Relaxed surfaces of Fe6Ga2N (P4/mmm)

Miller indices refer to the conventional cell with roughly a = 3.8 Å, c = 7.2 Å. A slab's termination, or an adsorbate's site, needn't be the most stable one. Unless it was free, the lattice is the bulk crystal's, which may come from another functional.

A (001) slab (12 Fe, 4 Ga and 2 N atoms, net moment 10.4 μB), relaxed in r2SCAN with the first 9 atoms held:
18
Lattice="3.8308 0 0 0 3.8308 0 0 0 26.4721" pbc="T T F"
Fe 1.915 0 10.614
Fe 0 1.915 10.614
Fe 0 0 12.201
Ga 1.915 1.915 12.313
N 0 0 14.159
Fe 1.915 0 14.159
Fe 0 1.915 14.159
Ga 1.915 1.915 16.004
Fe 0 0 16.116
N 0 0 7.044
Fe 1.915 0 7.167
Fe 0 1.915 7.167
Ga 1.915 1.915 8.89
Fe 0 0 9.027
Fe 1.915 0 17.675
Fe 0 1.915 17.675
Fe 0 0 19.211
Ga 1.915 1.915 19.375
